Relaxed structures from a DFT study of atomic O adsorbed on Co/Si-terminated CoSi(100) precovered with 15.4 Si per nm²

They can include metastable forms and reference structures, such as a clean host or a free molecule. Learned potentials proposed many of the starting structures, and made any amorphous part.

A slab (Co48OSi66), relaxed in rev-vdW-DF2 with the first 48 atoms held:
115
Lattice="12.4992 0 0 -3.1248 9.3744 0 0 0 25" pbc="T T F"
Co 0 2.219 6
Co 6.25 2.219 6
Co 3.125 5.344 6
Co 9.374 5.344 6
Co 0 8.469 6
Co 6.25 8.469 6
Si 0.983 0 6.055
Si 7.232 0 6.055
Si 4.107 3.125 6.055
Si 10.357 3.125 6.055
Si 0.983 6.25 6.055
Si 7.232 6.25 6.055
Si 4.687 0.58 6.874
Si 10.937 0.58 6.874
Co 2.468 1.562 6.929
Co 8.718 1.562 6.929
Si 1.562 3.704 6.874
Si 7.812 3.704 6.874
Co -0.657 4.687 6.929
Co 5.593 4.687 6.929
Si -1.562 6.829 6.874
Si 4.687 6.829 6.874
Co 2.468 7.812 6.929
Co 8.718 7.812 6.929
Co 4.687 2.468 8.21
Co 10.937 2.468 8.21
Co 1.562 5.593 8.21
Co 7.812 5.593 8.21
Co -1.562 8.718 8.21
Co 4.687 8.718 8.21
Si 0.58 1.562 8.264
Si 6.829 1.562 8.264
Si 3.704 4.687 8.264
Si 9.954 4.687 8.264
Si 0.58 7.812 8.264
Si 6.829 7.812 8.264
Co 5.344 0 9.139
Co 11.594 0 9.139
Si 3.125 0.983 9.084
Si 9.374 0.983 9.084
Co 2.219 3.125 9.139
Co 8.469 3.125 9.139
Si 0 4.107 9.084
Si 6.25 4.107 9.084
Co -0.906 6.25 9.139
Co 5.344 6.25 9.139
Si 3.125 7.232 9.084
Si 9.374 7.232 9.084
Co 0.006 2.208 10.427
Co 6.248 2.212 10.434
Co 3.143 5.337 10.436
Co 9.37 5.335 10.437
Co -0.001 8.464 10.432
Co 6.25 8.46 10.428
Si 0.991 0.003 10.482
Si 4.114 3.134 10.484
Si 10.36 3.132 10.466
Si 0.992 6.256 10.474
Si 7.239 6.253 10.488
Si 4.107 9.371 10.478
Si 4.684 0.59 11.282
Si 10.948 0.575 11.272
Co 8.715 1.565 11.349
Si 1.565 3.698 11.283
Si 7.814 3.708 11.289
Co -0.648 4.694 11.321
Si -1.558 6.838 11.28
Si 4.702 6.814 11.294
Co 2.473 7.813 11.344
Co 2.477 1.58 11.36
Co 5.613 4.698 11.369
Co 8.732 7.826 11.36
Co 10.956 2.419 12.635
Co 1.617 5.533 12.639
Si 0.606 1.537 12.722
Si 6.818 1.517 12.743
Co 4.695 2.48 12.673
Si 9.959 4.638 12.749
Co 7.824 5.58 12.681
Si 6.859 7.789 12.711
Co 4.719 8.644 12.664
Co -1.571 8.708 12.677
Si 3.748 4.662 12.767
Si 0.581 7.78 12.772
Si 9.359 0.88 13.429
Si -0.045 4.076 13.443
Si 3.145 0.894 13.47
Si 6.304 3.996 13.5
Co -0.94 6.206 13.508
Si 9.409 7.137 13.486
Si 3.099 7.181 13.473
Co 2.175 9.356 13.495
Co 11.532 0.002 13.646
Co 8.457 3.028 13.57
Co 2.132 3.109 13.662
Co 5.381 6.215 13.696
Si 11.524 1.983 14.864
Si 2.116 5.289 14.931
Si 4.425 2.731 15.041
Si 7.71 6.065 15.045
Si 4.847 8.247 15.009
Si -1.604 9.033 15.071
Si -0.048 7.259 15.435
Si 5.941 0.984 15.519
Si 9.085 4.212 15.478
Si 4.408 5.044 15.477
Si 8.186 1.863 15.564
Si -1.132 5.148 15.63
Si 2.333 8.097 15.633
Si 10.119 0.273 15.771
Si 2.34 1.811 15.825
Si 0.675 3.478 15.769
Si 8.793 8.13 15.815
Si 5.856 6.616 16.435
O 8.555 3.105 16.66

A slab (Co48OSi66), relaxed in rev-vdW-DF2 with the first 48 atoms held:
115
Lattice="12.4992 0 0 -3.1248 9.3744 0 0 0 25" pbc="T T F"
Co 0 2.219 6
Co 6.25 2.219 6
Co 3.125 5.344 6
Co 9.374 5.344 6
Co 0 8.469 6
Co 6.25 8.469 6
Si 0.983 0 6.055
Si 7.232 0 6.055
Si 4.107 3.125 6.055
Si 10.357 3.125 6.055
Si 0.983 6.25 6.055
Si 7.232 6.25 6.055
Si 4.687 0.58 6.874
Si 10.937 0.58 6.874
Co 2.468 1.562 6.929
Co 8.718 1.562 6.929
Si 1.562 3.704 6.874
Si 7.812 3.704 6.874
Co -0.657 4.687 6.929
Co 5.593 4.687 6.929
Si -1.562 6.829 6.874
Si 4.687 6.829 6.874
Co 2.468 7.812 6.929
Co 8.718 7.812 6.929
Co 4.687 2.468 8.21
Co 10.937 2.468 8.21
Co 1.562 5.593 8.21
Co 7.812 5.593 8.21
Co -1.562 8.718 8.21
Co 4.687 8.718 8.21
Si 0.58 1.562 8.264
Si 6.829 1.562 8.264
Si 3.704 4.687 8.264
Si 9.954 4.687 8.264
Si 0.58 7.812 8.264
Si 6.829 7.812 8.264
Co 5.344 0 9.139
Co 11.594 0 9.139
Si 3.125 0.983 9.084
Si 9.374 0.983 9.084
Co 2.219 3.125 9.139
Co 8.469 3.125 9.139
Si 0 4.107 9.084
Si 6.25 4.107 9.084
Co -0.906 6.25 9.139
Co 5.344 6.25 9.139
Si 3.125 7.232 9.084
Si 9.374 7.232 9.084
Co 0.003 2.207 10.422
Co 6.254 2.213 10.427
Co 3.141 5.338 10.438
Co 9.368 5.345 10.438
Co 0.002 8.464 10.437
Co 6.254 8.453 10.432
Si 0.988 0.001 10.481
Si 4.115 3.129 10.47
Si 10.358 3.132 10.468
Si 0.99 6.259 10.475
Si 7.238 6.258 10.495
Si 4.111 9.365 10.491
Si 4.695 0.581 11.275
Si 10.942 0.574 11.274
Co 8.721 1.562 11.332
Si 1.558 3.702 11.275
Si 7.815 3.719 11.282
Co -0.66 4.693 11.322
Si -1.554 6.84 11.286
Si 4.705 6.818 11.307
Co 2.484 7.81 11.341
Co 2.475 1.577 11.358
Co 5.613 4.695 11.356
Co 8.724 7.831 11.38
Co 10.96 2.407 12.642
Co 4.693 2.453 12.641
Co 1.612 5.547 12.631
Si 0.595 1.54 12.7
Si 3.742 4.64 12.729
Co 7.827 5.596 12.697
Si 6.851 7.802 12.739
Co -1.569 8.714 12.667
Co 4.711 8.652 12.683
Si 6.84 1.536 12.76
Si 9.967 4.665 12.761
Si 0.601 7.799 12.771
Si 9.33 0.935 13.437
Si -0.044 4.081 13.436
Si 3.152 0.877 13.465
Co 8.447 3.098 13.499
Si 6.287 3.997 13.481
Co -0.9 6.236 13.531
Si 9.417 7.14 13.506
Si 3.114 7.183 13.488
Co 2.21 9.37 13.509
Co 2.112 3.095 13.62
Co 5.385 6.207 13.688
Co 8.441 9.369 13.7
Si 11.487 2.009 14.895
Si 2.287 5.173 14.863
Si 4.484 2.598 14.991
Si -1.793 9.133 15.042
Si 7.748 5.982 15.071
Si 4.949 7.93 15.254
Si 9.2 4.153 15.438
Si 4.549 4.881 15.442
Si 6.15 1.105 15.538
Si -0.359 7.312 15.512
Si 8.388 1.983 15.619
Si -1.076 5.077 15.616
Si 2.528 8.273 15.567
Si 9.953 0.15 15.672
Si 0.771 3.482 15.739
Si 2.38 1.78 15.815
Si 8.7 8.091 15.917
O 1.124 7.636 16.251
Si 5.944 6.264 16.622

A slab (Co48OSi66), relaxed in rev-vdW-DF2 with the first 48 atoms held:
115
Lattice="12.4992 0 0 -3.1248 9.3744 0 0 0 25" pbc="T T F"
Co 0 2.219 6
Co 6.25 2.219 6
Co 3.125 5.344 6
Co 9.374 5.344 6
Co 0 8.469 6
Co 6.25 8.469 6
Si 0.983 0 6.055
Si 7.232 0 6.055
Si 4.107 3.125 6.055
Si 10.357 3.125 6.055
Si 0.983 6.25 6.055
Si 7.232 6.25 6.055
Si 4.687 0.58 6.874
Si 10.937 0.58 6.874
Co 2.468 1.562 6.929
Co 8.718 1.562 6.929
Si 1.562 3.704 6.874
Si 7.812 3.704 6.874
Co -0.657 4.687 6.929
Co 5.593 4.687 6.929
Si -1.562 6.829 6.874
Si 4.687 6.829 6.874
Co 2.468 7.812 6.929
Co 8.718 7.812 6.929
Co 4.687 2.468 8.21
Co 10.937 2.468 8.21
Co 1.562 5.593 8.21
Co 7.812 5.593 8.21
Co -1.562 8.718 8.21
Co 4.687 8.718 8.21
Si 0.58 1.562 8.264
Si 6.829 1.562 8.264
Si 3.704 4.687 8.264
Si 9.954 4.687 8.264
Si 0.58 7.812 8.264
Si 6.829 7.812 8.264
Co 5.344 0 9.139
Co 11.594 0 9.139
Si 3.125 0.983 9.084
Si 9.374 0.983 9.084
Co 2.219 3.125 9.139
Co 8.469 3.125 9.139
Si 0 4.107 9.084
Si 6.25 4.107 9.084
Co -0.906 6.25 9.139
Co 5.344 6.25 9.139
Si 3.125 7.232 9.084
Si 9.374 7.232 9.084
Co 0.006 2.216 10.43
Co 6.248 2.215 10.435
Co 3.134 5.339 10.441
Co 9.363 5.328 10.441
Co -0.001 8.46 10.433
Co 6.262 8.457 10.424
Si 0.993 0.006 10.478
Si 7.238 0.004 10.465
Si 4.113 3.136 10.479
Si 10.358 3.129 10.479
Si 0.988 6.249 10.479
Si 7.238 6.246 10.491
Si 4.688 0.583 11.278
Si 10.946 0.577 11.276
Co 2.49 1.583 11.345
Co 8.726 1.556 11.348
Si 1.564 3.716 11.293
Si 7.814 3.702 11.298
Co -0.659 4.697 11.339
Si -1.575 6.842 11.273
Si 4.709 6.811 11.285
Co 2.477 7.812 11.338
Co 8.732 7.828 11.345
Co 5.606 4.696 11.38
Co 4.74 8.66 12.615
Si 6.822 1.508 12.736
Si 0.618 1.567 12.682
Co 4.686 2.449 12.666
Co 10.97 2.404 12.663
Co 1.616 5.568 12.683
Co 7.803 5.579 12.701
Si 0.567 7.769 12.737
Si 6.872 7.802 12.71
Co -1.548 8.732 12.667
Si 9.938 4.62 12.781
Si 3.734 4.652 12.767
Si 3.148 0.921 13.483
Si 9.352 0.912 13.476
Si 6.28 3.983 13.51
Si -0.044 4.099 13.461
Co -0.986 6.219 13.489
Si 9.386 7.141 13.468
Si 3.153 7.17 13.45
Co 2.189 9.286 13.521
Co 8.425 3.032 13.559
Co 2.103 3.126 13.647
Co 5.354 6.232 13.701
Co 8.479 9.368 13.675
Si 11.603 1.995 14.895
Si 2.102 5.48 15.036
Si 4.962 8.42 14.955
Si -1.899 9.297 14.999
Si 4.657 2.564 15.061
Si 7.619 6.084 15.065
Si 4.372 4.931 15.44
Si -0.6 7.344 15.438
Si 1.676 7.998 15.409
Si 6.232 0.71 15.534
Si 9.04 4.242 15.456
Si -1.176 5.084 15.599
Si 8.307 2.029 15.736
Si 10.079 0.356 15.786
Si 2.435 1.864 15.788
Si 0.773 3.559 15.774
Si 8.673 8.125 15.914
Si 5.692 6.604 16.378
O 2.3 9.007 16.615

A slab (Co48OSi66), relaxed in rev-vdW-DF2 with the first 48 atoms held:
115
Lattice="12.4992 0 0 -3.1248 9.3744 0 0 0 25" pbc="T T F"
Co 0 2.219 6
Co 6.25 2.219 6
Co 3.125 5.344 6
Co 9.374 5.344 6
Co 0 8.469 6
Co 6.25 8.469 6
Si 0.983 0 6.055
Si 7.232 0 6.055
Si 4.107 3.125 6.055
Si 10.357 3.125 6.055
Si 0.983 6.25 6.055
Si 7.232 6.25 6.055
Si 4.687 0.58 6.874
Si 10.937 0.58 6.874
Co 2.468 1.562 6.929
Co 8.718 1.562 6.929
Si 1.562 3.704 6.874
Si 7.812 3.704 6.874
Co -0.657 4.687 6.929
Co 5.593 4.687 6.929
Si -1.562 6.829 6.874
Si 4.687 6.829 6.874
Co 2.468 7.812 6.929
Co 8.718 7.812 6.929
Co 4.687 2.468 8.21
Co 10.937 2.468 8.21
Co 1.562 5.593 8.21
Co 7.812 5.593 8.21
Co -1.562 8.718 8.21
Co 4.687 8.718 8.21
Si 0.58 1.562 8.264
Si 6.829 1.562 8.264
Si 3.704 4.687 8.264
Si 9.954 4.687 8.264
Si 0.58 7.812 8.264
Si 6.829 7.812 8.264
Co 5.344 0 9.139
Co 11.594 0 9.139
Si 3.125 0.983 9.084
Si 9.374 0.983 9.084
Co 2.219 3.125 9.139
Co 8.469 3.125 9.139
Si 0 4.107 9.084
Si 6.25 4.107 9.084
Co -0.906 6.25 9.139
Co 5.344 6.25 9.139
Si 3.125 7.232 9.084
Si 9.374 7.232 9.084
Co -0.003 2.207 10.434
Co 6.251 2.214 10.432
Co 3.146 5.336 10.433
Co 9.37 5.331 10.444
Co -0.003 8.466 10.427
Co 6.257 8.456 10.428
Si 0.987 0.003 10.48
Si 4.114 3.136 10.478
Si 10.355 3.127 10.479
Si 0.991 6.259 10.467
Si 7.242 6.25 10.494
Si 4.113 9.371 10.474
Si 4.683 0.595 11.272
Si 10.943 0.574 11.283
Si 1.562 3.703 11.279
Si 7.821 3.7 11.293
Co -0.65 4.698 11.321
Si -1.559 6.837 11.28
Si 4.705 6.816 11.289
Co 2.474 7.816 11.328
Co 8.721 1.548 11.358
Co 2.475 1.587 11.356
Co 5.612 4.702 11.362
Co 8.736 7.818 11.367
Co 1.613 5.545 12.625
Si 0.604 1.538 12.706
Si 6.818 1.516 12.747
Co 10.948 2.416 12.672
Co 4.684 2.487 12.663
Co 7.829 5.576 12.689
Si 6.869 7.802 12.717
Co 4.727 8.635 12.66
Co -1.568 8.713 12.663
Si 9.962 4.636 12.777
Si 3.748 4.668 12.754
Si 0.576 7.793 12.758
Si -0.047 4.077 13.436
Si 3.142 0.899 13.469
Si 9.343 0.89 13.492
Si 6.286 3.997 13.482
Co -0.916 6.213 13.523
Si 9.425 7.114 13.5
Si 3.087 7.196 13.453
Co 2.164 9.358 13.468
Co 8.434 3.044 13.555
Co 2.128 3.123 13.668
Co 5.4 6.229 13.717
Co 8.441 9.354 13.657
Si 11.611 1.963 14.866
Si 2.179 5.29 14.885
Si 4.449 2.763 15.023
Si 7.537 6.106 15.047
Si 4.756 8.301 14.987
Si -1.698 9.082 15.038
Si 5.969 0.997 15.456
Si 8.71 4.137 15.529
Si 4.43 5.071 15.509
Si -0.082 7.368 15.465
Si 8.215 1.835 15.64
Si -0.877 5.205 15.633
Si 2.275 8.132 15.616
Si 10.166 0.371 15.831
Si 2.402 1.779 15.842
Si 0.771 3.457 15.752
Si 8.741 8.093 15.848
O 10.184 4.575 16.192
Si 5.755 6.741 16.492
